Relaxed crystal structures

SrGa2S4 (Fddd), relaxed in HSE06:
{"group": "Fddd", "origin": 2, "cell": {"a": 21.102, "b": 20.622, "c": 12.269}, "sites": [["Sr", "8a", 0.125, 0.125, 0.125], ["Sr", "8b", 0.125, 0.125, 0.625], ["Sr", "16e", 0.3767, 0.125, 0.125], ["Ga", "32h", -0.0005, 0.9868, 0.1234], ["Ga", "32h", -0.0002, 0.0534, 0.4137], ["S", "32h", -0.001, 0.0769, 0.2345], ["S", "32h", 0.001, 0.1544, 0.4937], ["S", "32h", 0.0811, -0.0003, 0.0012], ["S", "32h", 0.0815, 0, 0.4989]]}

SrSc2S4 (Pnma), relaxed in HSE06:
{"group": "Pnma", "cell": {"a": 11.665, "b": 3.79, "c": 13.686}, "sites": [["Sr", "4c", 0.7607, 0.25, 0.6659], ["Sc", "4c", 0.419, 0.25, 0.0988], ["Sc", "4c", 0.4398, 0.25, 0.6098], ["S", "4c", 0.2039, 0.25, 0.1605], ["S", "4c", 0.1222, 0.25, 0.4734], ["S", "4c", 0.5277, 0.25, 0.7844], ["S", "4c", 0.4142, 0.25, 0.4252]]}

SrBi2O4 (C2/m), relaxed in r2SCANh:
{"group": "C2/m", "cell": {"a": 19.73, "b": 4.319, "c": 6.28, "beta": 96.49}, "sites": [["Sr", "4i", 0.2597, 0, 0.2456], ["Bi", "4i", 0.4023, 0, 0.6645], ["Bi", "4i", 0.9163, 0, 0.2238], ["O", "4i", 0.3002, 0, 0.6398], ["O", "4i", 0.8176, 0, 0.0977], ["O", "4i", 0.9074, 0, 0.5589], ["O", "4i", 0.4037, 0, 0.3237]]}

SrTa2N4 (Pnma), relaxed in HSE06:
{"group": "Pnma", "cell": {"a": 9.865, "b": 3.133, "c": 11.276}, "sites": [["Sr", "4c", 0.7536, 0.25, 0.6541], ["Ta", "4c", 0.431, 0.25, 0.1055], ["Ta", "4c", 0.4259, 0.25, 0.6028], ["N", "4c", 0.2043, 0.25, 0.1438], ["N", "4c", 0.1097, 0.25, 0.4798], ["N", "4c", 0.5246, 0.25, 0.7836], ["N", "4c", 0.4293, 0.25, 0.4275]]}

SrNb2N4 (Pnma), relaxed in HSE06:
{"group": "Pnma", "cell": {"a": 9.932, "b": 3.146, "c": 11.304}, "sites": [["Sr", "4c", 0.7532, 0.25, 0.656], ["Nb", "4c", 0.4377, 0.25, 0.1065], ["Nb", "4c", 0.4221, 0.25, 0.599], ["N", "4c", 0.1976, 0.25, 0.1447], ["N", "4c", 0.1087, 0.25, 0.4754], ["N", "4c", 0.529, 0.25, 0.7869], ["N", "4c", 0.4258, 0.25, 0.4294]]}

SrIn2S4 (Fddd), relaxed in HSE06:
{"group": "Fddd", "origin": 2, "cell": {"a": 21.165, "b": 21.296, "c": 13.091}, "sites": [["Sr", "8a", 0.125, 0.125, 0.125], ["Sr", "8b", 0.125, 0.125, 0.625], ["Sr", "16e", 0.3781, 0.125, 0.125], ["In", "32h", -0.0007, 0.9873, 0.1256], ["In", "32h", 0, 0.0537, 0.4092], ["S", "32h", -0.0014, 0.0853, 0.2313], ["S", "32h", 0.0015, 0.1557, 0.5043], ["S", "32h", 0.0872, 0.0001, 0.0014], ["S", "32h", 0.0877, -0.0004, 0.4988]]}

SrNb2N4 (P21/c), relaxed in HSE06:
{"group": "P2_1/c", "cell": {"a": 8.957, "b": 9.509, "c": 11.319, "beta": 94.76}, "sites": [["Sr", "4e", -0.0208, 0.2242, 0.3841], ["Sr", "4e", 0.4677, 0.7499, 0.144], ["Nb", "4e", 0.183, 0.0583, 0.1428], ["Nb", "4e", 0.211, 0.5636, 0.3622], ["Nb", "4e", 0.2934, 0.1077, 0.6176], ["Nb", "4e", 0.3144, 0.5971, 0.8874], ["N", "4e", 0.0111, -0.0035, 0.8133], ["N", "4e", 0.1586, 0.2401, 0.0724], ["N", "4e", 0.2241, 0.5617, 0.035], ["N", "4e", 0.2337, 0.7478, 0.2924], ["N", "4e", 0.2464, 0.5814, 0.533], ["N", "4e", 0.3145, 0.0659, 0.2872], ["N", "4e", 0.3318, 0.0687, 0.7854], ["N", "4e", 0.4842, 0.156, 0.5669]]}

SrTa2N4 (P21/c), relaxed in HSE06:
{"group": "P2_1/c", "cell": {"a": 8.991, "b": 9.545, "c": 11.349, "beta": 94.94}, "sites": [["Sr", "4e", 0.9777, 0.2248, 0.3853], ["Sr", "4e", 0.4695, 0.7505, 0.1437], ["Ta", "4e", 0.1839, 0.0587, 0.1421], ["Ta", "4e", 0.2109, 0.5627, 0.3622], ["Ta", "4e", 0.2939, 0.1072, 0.6166], ["Ta", "4e", 0.3142, 0.5982, 0.8871], ["N", "4e", 0.0103, 0.9972, 0.8163], ["N", "4e", 0.1597, 0.2406, 0.0717], ["N", "4e", 0.2242, 0.562, 0.0342], ["N", "4e", 0.2327, 0.7466, 0.2925], ["N", "4e", 0.2491, 0.58, 0.5327], ["N", "4e", 0.3146, 0.0649, 0.287], ["N", "4e", 0.3304, 0.0697, 0.7845], ["N", "4e", 0.4848, 0.1564, 0.5669]]}

SrTa2N4 (P21), relaxed in HSE06:
{"group": "P2_1", "cell": {"a": 9.105, "b": 9.613, "c": 5.63, "beta": 94.38}, "sites": [["Sr", "2a", 0.4697, 0, 0.2749], ["Sr", "2a", 0.0274, 0.9915, 0.2035], ["Ta", "2a", 0.1864, 0.8383, 0.7186], ["Ta", "2a", 0.7979, 0.8442, 0.7184], ["Ta", "2a", 0.7069, 0.6747, 0.2069], ["Ta", "2a", 0.6827, 0.1737, 0.8], ["N", "2a", 0.2668, 0.1752, 0.4471], ["N", "2a", 0.7238, 0.3203, 0.58], ["N", "2a", 0.3343, 0.4967, 0.3592], ["N", "2a", 0.261, 0.9906, 0.9177], ["N", "2a", 0.1735, 0.308, 0.9434], ["N", "2a", 0.1819, 0.6735, 0.9163], ["N", "2a", 0.4922, 0.2203, 0.9016], ["N", "2a", 0.9893, 0.8954, 0.6275]]}

SrTa2N4 (P63), relaxed in HSE06:
{"group": "P6_3", "cell": {"a": 11.131, "c": 9.063}, "sites": [["Sr", "2a", 0, 0, 0.25], ["Sr", "6c", 0.5193, 0.0092, 0.2527], ["Ta", "6c", 0.138, 0.3272, 0.0628], ["Ta", "6c", 0.1341, 0.3186, 0.4425], ["Ta", "2b", "1/3", "2/3", 0.9356], ["Ta", "2b", "1/3", "2/3", 0.5125], ["N", "6c", 0.1672, -0.0038, 0.9526], ["N", "6c", 0.6921, -0.0061, 0.082], ["N", "6c", 0.4915, 0.1817, 0.9471], ["N", "6c", 0.1641, 0.5031, -0.007], ["N", "6c", 0.0534, 0.3051, 0.2527], ["N", "2b", "1/3", "2/3", 0.7249]]}

SrNb2N4 (P21/m), relaxed in HSE06:
{"group": "P2_1/m", "cell": {"a": 6.181, "b": 4.084, "c": 8.093, "beta": 102.93}, "sites": [["Sr", "2e", 0.2261, 0.25, 0.4216], ["Nb", "2e", 0.3081, 0.25, 0.847], ["Nb", "2e", 0.8103, 0.25, 0.9019], ["N", "2e", 0.0412, 0.25, 0.6904], ["N", "2e", 0.1516, 0.25, 0.0655], ["N", "2e", 0.5479, 0.25, 0.7106], ["N", "2e", 0.6584, 0.25, 0.0817]]}
